Relaxed surfaces of Ti5Si4 (Pnma)

Miller indices refer to the conventional cell with roughly a = 6.5 Å, b = 12.5 Å, c = 6.6 Å. A slab's termination, or an adsorbate's site, needn't be the most stable one. Unless it was free, the lattice is the bulk crystal's, which may come from another functional.

A (010) slab (16 Si and 20 Ti atoms), relaxed in PBEsol:
36
Lattice="6.4532 0 0 0 6.5747 0 0 0 26.2903" pbc="T T F"
Si 1.178 0.026 7.403
Si 4.405 3.261 7.403
Ti 5.497 1.096 8.271
Ti 2.27 2.191 8.271
Ti 0.012 4.5 8.277
Ti 3.238 5.362 8.277
Si 3.524 0.785 9.928
Si 0.297 2.502 9.928
Ti 1.101 0.01 10.054
Ti 4.328 3.277 10.054
Si 1.946 4.177 10.056
Si 5.173 5.685 10.056
Ti 5.458 1.168 11.556
Ti 2.232 2.119 11.556
Ti 0.022 4.437 11.923
Ti 3.248 5.425 11.923
Si 1.14 0.21 12.677
Si 4.367 3.077 12.677
Si 2.087 3.498 13.613
Si 5.313 6.364 13.613
Ti 3.205 1.15 14.367
Ti 6.432 2.137 14.367
Ti 4.222 4.456 14.734
Ti 0.995 5.407 14.734
Si 1.281 0.889 16.235
Si 4.507 2.398 16.235
Ti 2.126 3.298 16.236
Ti 5.352 6.564 16.236
Si 6.156 4.073 16.362
Si 2.929 5.79 16.362
Ti 3.215 1.213 18.013
Ti 6.442 2.075 18.013
Ti 4.183 4.383 18.019
Ti 0.957 5.479 18.019
Si 2.048 3.313 18.888
Si 5.275 6.549 18.888

A (101) slab (48 Si and 60 Ti atoms), relaxed in PBEsol:
108
Lattice="9.2125 0 0 0 12.553 0 0 0 29.1308" pbc="T T F"
Si 1.643 3.138 7.387
Si 7.064 3.138 8.196
Si 4.673 3.138 8.328
Ti 9.056 1.697 8.432
Ti 9.056 4.58 8.432
Ti 2.968 1.252 8.707
Ti 2.968 5.024 8.707
Si 4.975 6.881 8.88
Ti 7.478 7.309 8.872
Ti 7.478 11.521 8.872
Si 4.975 11.949 8.88
Ti 5.251 9.415 9.112
Si 0.857 6.753 9.161
Ti 0.719 9.415 9.199
Si 0.857 12.076 9.161
Ti 5.997 1.515 9.845
Si 1.495 3.138 9.764
Ti 5.997 4.762 9.845
Ti 2.932 7.895 9.946
Ti 2.932 10.935 9.946
Si 7.557 9.415 10.191
Si 8.177 0.569 10.656
Ti 8.361 3.138 10.687
Si 8.177 5.708 10.656
Ti 3.802 3.138 10.765
Si 3.886 0.436 10.977
Si 3.886 5.841 10.977
Ti 6.05 7.474 11.439
Ti 6.05 11.356 11.439
Ti 1.427 1.184 11.477
Ti 1.427 5.093 11.477
Ti 9.193 7.837 11.451
Si 4.293 9.415 11.511
Ti 9.193 10.992 11.451
Si 1.893 9.415 11.596
Si 6.17 3.138 11.871
Si 7.557 9.415 12.573
Si 2.584 3.138 12.948
Ti 4.528 1.593 13.045
Si 0.225 3.138 12.987
Ti 4.528 4.684 13.045
Ti 7.672 1.215 13.102
Ti 7.672 5.062 13.102
Ti 3.095 7.485 13.061
Ti 3.095 11.344 13.061
Si 0.629 6.76 13.591
Si 0.629 12.069 13.591
Ti 0.718 9.415 13.79
Ti 5.362 9.415 13.824
Si 5.559 6.76 13.916
Si 5.559 12.07 13.916
Si 6.193 3.138 14.288
Ti 7.687 7.858 14.499
Ti 7.687 10.971 14.499
Ti 1.525 1.582 14.632
Ti 1.525 4.695 14.632
Si 3.02 9.415 14.843
Si 3.654 0.483 15.214
Si 3.654 5.793 15.214
Ti 3.85 3.138 15.307
Ti 8.495 3.138 15.341
Si 8.584 0.484 15.539
Si 8.584 5.793 15.539
Ti 1.54 7.491 16.029
Ti 1.54 11.338 16.029
Ti 6.117 1.209 16.07
Ti 6.117 5.068 16.07
Ti 4.684 7.869 16.085
Si 8.988 9.415 16.143
Ti 4.684 10.96 16.085
Si 6.628 9.415 16.183
Si 1.656 3.138 16.557
Si 3.042 9.415 17.26
Si 7.319 3.138 17.535
Si 4.92 3.138 17.62
Ti 3.162 1.197 17.691
Ti 0.019 1.561 17.68
Ti 0.019 4.716 17.68
Ti 3.162 5.079 17.691
Ti 7.785 7.46 17.654
Ti 7.785 11.369 17.654
Si 5.327 6.713 18.154
Si 5.327 12.117 18.154
Ti 0.851 9.415 18.444
Ti 5.411 9.415 18.365
Si 1.035 6.845 18.475
Si 1.035 11.984 18.475
Si 1.656 3.138 18.94
Ti 6.28 1.618 19.185
Ti 6.28 4.658 19.185
Ti 3.215 7.791 19.285
Ti 3.215 11.038 19.285
Si 7.717 9.415 19.367
Ti 8.493 3.138 19.931
Si 8.355 0.477 19.97
Ti 3.962 3.138 20.018
Si 8.355 5.8 19.97
Si 4.237 0.604 20.251
Ti 1.734 1.032 20.258
Ti 1.734 5.244 20.258
Si 4.237 5.672 20.251
Ti 6.245 7.529 20.424
Ti 6.245 11.301 20.424
Ti 0.157 7.973 20.699
Ti 0.157 10.856 20.699
Si 4.539 9.415 20.802
Si 2.149 9.415 20.934
Si 7.57 9.415 21.744

A (031) slab (48 Si and 60 Ti atoms), relaxed in PBEsol:
108
Lattice="6.4532 0 0 0 23.3799 0 0 0 24.9271" pbc="T T F"
Ti 4.235 0.835 7.373
Ti 5.445 12.525 7.373
Si 5.236 3.161 7.591
Si 5.221 9.735 7.581
Si 4.443 14.85 7.591
Si 4.459 21.425 7.581
Ti 0.88 1.753 7.949
Ti 2.346 13.443 7.949
Ti 1.061 10.624 8.027
Ti 2.165 22.314 8.027
Si 4.491 5.849 8.301
Si 3.502 11.179 8.302
Si 5.189 17.538 8.301
Si 6.178 22.869 8.302
Ti 6.249 7.689 8.76
Ti 3.431 19.379 8.76
Ti 3.217 3.597 9.094
Ti 0.01 15.286 9.094
Si 2.142 5.997 9.182
Ti 3.377 8.573 9.207
Si 1.085 17.687 9.182
Ti 6.303 20.263 9.207
Si 2.881 1.025 9.383
Si 0.345 12.715 9.383
Ti 0.001 4.473 9.492
Ti 3.226 16.163 9.492
Ti 5.337 1.644 9.835
Ti 4.343 13.334 9.835
Ti 5.417 10.732 9.992
Ti 4.263 22.422 9.992
Si 1.142 9.347 10.316
Si 2.084 21.037 10.316
Si 1.248 2.425 10.389
Si 1.979 14.115 10.389
Ti 2.277 11.535 10.481
Ti 0.95 23.225 10.481
Ti 4.274 6.235 10.803
Ti 5.406 17.925 10.803
Si 5.335 8.465 11.054
Si 4.345 20.155 11.054
Si 4.546 3.644 11.222
Si 5.134 15.334 11.222
Ti 1.065 7.057 11.291
Ti 2.162 18.747 11.291
Ti 2.171 4.476 11.58
Ti 1.056 16.166 11.58
Si 5.302 0.078 11.965
Si 6.208 5.08 12.038
Si 4.378 11.768 11.965
Si 3.472 16.77 12.038
Ti 3.192 1.606 12.061
Ti 0.035 13.296 12.061
Ti 3.199 9.257 12.269
Ti 0.027 20.947 12.269
Ti 6.426 2.433 12.658
Ti 3.254 14.123 12.658
Si 2.981 6.61 12.889
Ti 6.418 10.084 12.866
Si 0.245 18.3 12.889
Ti 3.262 21.774 12.866
Si 2.075 11.612 12.962
Si 1.151 23.302 12.962
Ti 5.398 7.214 13.347
Ti 4.282 18.904 13.347
Ti 4.291 4.633 13.636
Ti 5.388 16.322 13.636
Si 1.319 8.046 13.705
Si 1.908 19.736 13.705
Si 2.108 3.225 13.873
Si 1.118 14.915 13.873
Ti 1.047 5.455 14.124
Ti 2.179 17.145 14.124
Ti 5.503 0.155 14.446
Ti 4.176 11.845 14.446
Si 4.474 9.265 14.538
Si 5.205 20.955 14.538
Si 4.369 2.343 14.611
Si 5.311 14.033 14.611
Ti 2.19 0.958 14.935
Ti 1.037 12.648 14.935
Ti 2.111 10.046 15.092
Ti 1.116 21.736 15.092
Ti 3.227 7.217 15.435
Ti 6.452 18.907 15.435
Si 6.108 10.664 15.544
Si 3.572 22.354 15.544
Ti 0.151 3.117 15.72
Si 5.368 5.693 15.745
Ti 3.076 14.807 15.72
Si 4.312 17.383 15.745
Ti 6.444 8.093 15.834
Ti 3.236 19.783 15.834
Ti 3.023 4.001 16.167
Ti 0.204 15.691 16.167
Si 0.275 0.511 16.625
Si 1.264 5.841 16.627
Si 2.952 12.201 16.625
Si 1.962 17.531 16.627
Ti 4.288 1.066 16.9
Ti 5.392 12.756 16.9
Ti 4.107 9.937 16.978
Ti 5.573 21.627 16.978
Si 1.994 1.955 17.346
Si 2.01 8.529 17.336
Si 1.232 13.645 17.346
Si 1.217 20.219 17.336
Ti 1.008 10.855 17.554
Ti 2.219 22.545 17.554

A (021) slab (48 Si and 60 Ti atoms), relaxed in PBEsol:
108
Lattice="6.4532 0 0 0 18.1793 0 0 0 27.3653" pbc="T T F"
Si 0.218 8.497 7.347
Si 5.228 13.384 7.42
Si 4.484 17.112 7.362
Ti 4.231 1.637 7.649
Ti 5.634 6.306 7.685
Ti 6.395 11.067 7.713
Si 1.225 4.782 7.957
Ti 4.304 8.892 7.989
Ti 2.206 17.902 8.001
Si 5.398 3.846 8.244
Ti 3.379 14.98 8.213
Si 6.203 0.164 8.34
Ti 2.111 7.049 8.292
Ti 3.276 11.809 8.327
Si 1.127 13.323 8.286
Ti 1.007 2.329 8.379
Si 1.943 9.584 8.559
Ti 6.314 15.722 8.804
Si 2.96 1.61 9.741
Ti 3.224 4.341 9.663
Si 4.332 6.905 9.693
Si 5.133 10.513 9.736
Ti 5.434 13.144 9.926
Ti 4.27 17.688 9.927
Si 2.081 16.292 10.071
Ti 5.388 2.116 10.211
Ti 0.056 8.343 10.173
Ti 1.067 11.284 10.282
Ti 6.421 5.072 10.386
Ti 0.986 0.269 10.568
Ti 2.187 13.861 10.591
Si 4.361 15.281 10.587
Si 2.097 6.547 10.737
Si 1.282 2.841 10.914
Ti 3.22 9.057 10.853
Si 3.49 11.762 10.857
Si 4.513 3.838 11.9
Ti 0.033 15.815 11.947
Si 5.31 0.192 12.032
Si 0.257 13.129 12.049
Ti 4.255 6.422 12.165
Si 1.134 9.579 12.332
Ti 5.445 11.008 12.255
Ti 3.189 1.661 12.465
Ti 2.161 4.567 12.55
Ti 4.291 13.587 12.574
Ti 3.238 16.533 12.629
Si 5.312 8.579 12.728
Ti 1.015 7.165 12.885
Ti 2.175 11.736 12.926
Si 1.12 18.025 13.01
Ti 6.44 2.366 13.142
Si 6.194 5.048 13.062
Si 1.945 14.318 13.187
Ti 3.213 9.102 14.223
Si 5.172 15.328 14.178
Si 2.967 6.42 14.303
Si 4.346 11.621 14.355
Ti 5.401 17.911 14.439
Ti 4.242 4.302 14.48
Si 2.085 2.888 14.638
Ti 0.011 13.114 14.736
Ti 5.387 6.9 14.816
Ti 1.064 16.06 14.791
Ti 6.416 9.807 14.9
Si 4.361 1.888 15.033
Ti 2.219 0.46 15.11
Ti 1.028 5.046 15.2
Si 2.083 11.276 15.333
Si 3.483 16.518 15.316
Ti 3.259 13.832 15.418
Si 1.287 7.63 15.466
Ti 6.446 2.411 16.513
Si 4.509 8.626 16.452
Si 0.263 17.885 16.508
Si 5.324 4.92 16.628
Ti 4.213 11.199 16.797
Si 1.135 14.366 16.778
Ti 5.414 15.785 16.775
Ti 3.194 6.395 16.979
Ti 4.293 0.183 17.083
Ti 3.282 3.124 17.193
Ti 2.162 9.352 17.154
Si 5.307 13.355 17.294
Ti 1.043 11.959 17.439
Ti 2.207 16.503 17.439
Si 1.906 0.955 17.629
Si 6.187 9.857 17.625
Si 1.105 4.563 17.672
Ti 6.451 7.126 17.702
Ti 3.087 13.925 18.561
Si 5.17 1.883 18.807
Ti 4.234 9.138 18.987
Si 2.977 11.303 19.025
Ti 0.049 17.837 19.039
Ti 5.338 4.418 19.074
Si 2.172 7.621 19.122
Si 4.353 16.324 19.08
Ti 0.152 14.666 19.152
Ti 1.077 2.575 19.376
Si 4.452 6.686 19.409
Ti 5.433 11.745 19.364
Ti 3.168 0.401 19.652
Ti 2.407 5.161 19.681
Ti 1.004 9.83 19.717
Si 2.002 16.263 19.945
Si 3.445 2.97 20.018
Si 1.257 12.535 20.003

A (120) slab (48 Si and 60 Ti atoms), relaxed in PBEsol:
108
Lattice="6.5747 0 0 0 18.0043 0 0 0 27.841" pbc="T T F"
Si 2.575 15.799 7.183
Ti 1.235 17.784 7.579
Ti 2.333 13.224 7.657
Si 2.911 1.47 7.755
Ti 0.07 15.346 7.822
Si 1.005 6.167 8.032
Ti 1.239 3.374 8.281
Si 3.243 10.942 8.301
Ti 5.323 12.406 8.324
Si 6.047 9.756 8.355
Si 4.262 14.744 8.451
Ti 3.32 5.554 8.632
Ti 4.327 17.451 8.693
Ti 1.914 8.436 8.796
Ti 5.503 7.4 8.939
Si 6.376 1.311 8.979
Ti 4.413 2.857 9.034
Si 5.833 4.919 8.984
Si 0.712 13.583 9.519
Ti 1.132 11.057 9.772
Ti 2.157 15.585 9.761
Si 0.195 17.079 9.82
Ti 3.277 12.989 10.148
Ti 2.14 1.057 10.334
Si 2.399 3.907 10.362
Ti 4.42 10.071 10.422
Si 3.545 7.432 10.473
Si 0.142 8.8 10.603
Ti 1.138 6.144 10.794
Si 5.65 12.385 10.832
Ti 5.419 15.09 10.811
Ti 6.565 3.225 10.877
Ti 4.492 5.139 11.165
Si 3.512 17.069 11.244
Ti 5.432 0.61 11.266
Si 4.021 2.642 11.498
Si 2.549 11.25 11.847
Ti 2.144 8.744 12.078
Ti 1.14 13.272 12.053
Si 3.079 14.787 12.092
Ti 0.018 10.684 12.441
Ti 1.16 16.785 12.508
Si 0.935 1.541 12.564
Ti 5.411 7.749 12.562
Si 6.36 5.094 12.772
Si 3.068 6.43 12.78
Ti 2.138 3.812 13.063
Si 4.21 10.047 13.058
Ti 4.433 12.779 13.099
Ti 3.325 0.908 13.182
Ti 5.441 2.796 13.508
Si 6.36 14.765 13.48
Ti 4.438 16.305 13.515
Si 5.867 0.316 13.737
Si 0.708 8.936 14.104
Ti 1.134 6.456 14.333
Ti 2.136 10.951 14.326
Si 0.215 12.491 14.361
Ti 3.25 8.344 14.659
Ti 2.142 14.477 14.742
Ti 4.436 5.44 14.778
Si 2.364 17.209 14.783
Si 3.507 2.822 15.061
Si 0.214 4.158 15.069
Ti 1.164 1.503 15.279
Si 5.64 7.711 15.277
Ti 5.414 10.471 15.333
Ti 6.557 16.572 15.4
Si 3.496 12.469 15.749
Ti 4.43 0.508 15.763
Ti 5.435 13.984 15.788
Si 4.025 16.007 15.994
Si 2.554 6.61 16.343
Ti 1.143 8.642 16.575
Si 3.063 10.187 16.597
Ti 2.083 4.113 16.676
Ti 5.437 3.108 17.047
Ti 0.01 6.027 16.964
Ti 1.155 12.166 17.03
Si 0.925 14.871 17.009
Si 6.433 0.452 17.238
Si 3.03 1.82 17.368
Ti 2.155 17.185 17.419
Si 4.175 5.345 17.479
Ti 4.435 8.195 17.507
Ti 3.298 14.267 17.693
Si 6.38 10.177 18.021
Ti 4.418 11.672 18.08
Ti 5.442 16.2 18.069
Si 5.862 13.673 18.322
Ti 2.161 6.395 18.807
Ti 1.072 1.852 18.902
Si 0.742 4.333 18.857
Si 0.199 7.941 18.862
Ti 4.661 0.816 19.045
Ti 2.248 9.805 19.148
Ti 3.254 3.698 19.209
Si 2.313 12.512 19.39
Ti 1.252 14.85 19.517
Si 3.332 16.314 19.54
Si 0.527 17.5 19.486
Ti 5.336 5.878 19.56
Si 5.57 3.085 19.809
Ti 6.504 11.91 20.019
Si 3.663 7.782 20.086
Ti 4.242 14.033 20.184
Ti 5.339 9.472 20.262
Si 3.999 11.458 20.658

A (301) slab (80 Si and 100 Ti atoms), relaxed in PBEsol:
180
Lattice="12.553 0 0 0 20.7529 0 0 0 23.8598" pbc="T T F"
Si 9.415 13.785 7.327
Si 3.138 0.392 7.35
Ti 7.818 7.744 7.505
Ti 11.012 7.744 7.505
Si 9.415 2.514 7.573
Ti 1.657 11.13 7.555
Ti 4.62 11.13 7.555
Ti 3.138 6.466 7.705
Si 9.415 17.882 7.728
Si 3.138 3.738 7.758
Ti 7.527 4.335 7.775
Ti 11.302 4.335 7.775
Si 3.138 9.069 7.813
Si 6.835 10.023 7.842
Si 11.995 10.023 7.842
Ti 9.415 10.127 7.825
Ti 3.138 16.968 7.769
Ti 9.415 20.459 7.757
Si 6.751 20.668 7.824
Si 12.078 20.668 7.824
Si 0.424 6.366 7.929
Si 5.852 6.366 7.929
Ti 1.076 14.653 7.866
Ti 5.201 14.653 7.866
Si 0.482 17.143 7.865
Si 5.794 17.143 7.865
Si 3.138 13.032 8.134
Ti 7.908 15.763 8.11
Ti 10.922 15.763 8.11
Ti 1.602 19.367 8.245
Ti 4.675 19.367 8.245
Si 9.415 5.877 8.261
Ti 1.301 1.892 8.42
Ti 4.976 1.892 8.42
Ti 7.476 12.485 8.477
Ti 11.354 12.485 8.477
Ti 7.931 1.439 9.38
Ti 10.899 1.439 9.38
Si 9.415 7.938 9.39
Ti 1.144 8.379 9.432
Ti 5.132 8.379 9.432
Si 3.138 15.053 9.417
Ti 1.592 4.876 9.499
Ti 4.684 4.876 9.499
Ti 7.475 18.69 9.478
Ti 11.354 18.69 9.478
Ti 3.138 10.763 9.771
Ti 3.138 0.288 9.929
Ti 9.415 3.821 9.856
Si 0.497 10.968 9.864
Si 5.779 10.968 9.864
Si 9.415 11.69 9.881
Si 6.79 14.445 9.88
Si 12.04 14.445 9.88
Si 9.415 16.863 9.862
Si 3.138 18.306 9.885
Si 3.138 2.839 9.979
Si 6.698 3.498 9.962
Si 12.131 3.498 9.962
Ti 9.415 14.23 9.956
Si 0.423 0.111 10.068
Si 5.854 0.111 10.068
Ti 7.485 6.161 10.205
Ti 11.345 6.161 10.205
Si 3.138 6.692 10.199
Ti 7.857 9.656 10.195
Ti 10.973 9.656 10.195
Ti 1.58 13.158 10.254
Ti 4.696 13.158 10.254
Ti 1.18 16.521 10.325
Ti 5.097 16.521 10.325
Si 9.415 20.235 10.323
Si 3.138 8.761 11.335
Si 9.415 1.618 11.425
Ti 1.232 2.093 11.6
Ti 5.045 2.093 11.6
Ti 7.48 12.49 11.599
Ti 11.35 12.49 11.599
Ti 7.886 15.916 11.64
Ti 10.944 15.916 11.64
Ti 1.6 19.361 11.625
Ti 4.677 19.361 11.625
Si 9.415 5.439 11.812
Si 6.758 8.116 11.754
Si 12.071 8.116 11.754
Ti 3.138 4.494 11.89
Si 0.498 4.682 11.9
Si 5.778 4.682 11.9
Ti 9.415 7.965 11.901
Si 3.138 12.141 11.891
Si 9.415 10.618 11.969
Ti 3.138 14.794 11.959
Si 3.138 17.321 12.047
Si 6.775 18.077 11.96
Si 12.055 18.077 11.96
Ti 9.415 18.266 11.969
Si 0.482 14.643 12.105
Si 5.795 14.643 12.105
Ti 7.876 3.399 12.235
Ti 10.953 3.399 12.235
Ti 1.609 6.843 12.22
Ti 4.667 6.843 12.22
Ti 1.203 10.27 12.261
Ti 5.073 10.27 12.261
Ti 7.508 20.667 12.26
Ti 11.321 20.667 12.26
Si 3.138 0.389 12.435
Si 9.415 13.999 12.525
Si 3.138 2.524 13.536
Ti 7.456 6.239 13.535
Ti 11.373 6.239 13.535
Ti 7.857 9.602 13.606
Ti 10.973 9.602 13.606
Ti 1.58 13.104 13.665
Ti 4.696 13.104 13.665
Si 9.415 16.068 13.66
Ti 1.208 16.599 13.654
Ti 5.068 16.599 13.654
Si 6.699 1.896 13.792
Si 12.131 1.896 13.792
Ti 9.415 1.718 13.931
Ti 3.138 8.529 13.904
Si 0.422 19.261 13.898
Si 5.855 19.261 13.898
Si 9.415 19.92 13.88
Si 9.415 4.454 13.975
Si 3.138 5.896 13.998
Si 0.513 8.314 13.98
Si 5.763 8.314 13.98
Si 3.138 11.069 13.979
Si 6.774 11.792 13.996
Si 12.056 11.792 13.996
Ti 3.138 18.938 14.004
Ti 9.415 11.996 14.088
Ti 1.199 4.069 14.381
Ti 5.078 4.069 14.381
Si 9.415 7.707 14.443
Ti 7.421 14.381 14.428
Ti 11.409 14.381 14.428
Ti 7.869 17.884 14.36
Ti 10.961 17.884 14.36
Ti 1.654 0.567 14.48
Ti 4.622 0.567 14.48
Si 3.138 14.821 14.47
Ti 7.577 0.114 15.44
Ti 11.252 0.114 15.44
Ti 1.199 10.275 15.383
Ti 5.077 10.275 15.383
Ti 7.878 3.393 15.615
Ti 10.951 3.393 15.615
Si 3.138 16.882 15.599
Ti 1.631 6.997 15.749
Ti 4.645 6.997 15.749
Si 9.415 9.727 15.726
Si 6.701 16.394 15.93
Si 12.129 16.394 15.93
Si 0.475 2.092 16.035
Si 5.802 2.092 16.035
Si 6.759 5.616 15.995
Si 12.071 5.616 15.995
Ti 7.352 8.107 15.994
Ti 11.477 8.107 15.994
Ti 3.138 12.632 16.034
Si 0.558 12.737 16.018
Si 5.718 12.737 16.018
Si 9.415 13.691 16.046
Ti 3.138 2.301 16.102
Si 3.138 4.877 16.132
Ti 9.415 5.792 16.091
Ti 1.251 18.425 16.085
Ti 5.026 18.425 16.085
Si 9.415 19.022 16.102
Ti 9.415 16.294 16.155
Ti 7.933 11.629 16.305
Ti 10.896 11.629 16.305
Si 3.138 20.246 16.286
Ti 1.541 15.015 16.354
Ti 4.735 15.015 16.354
Si 9.415 1.615 16.509
Si 3.138 8.974 16.533
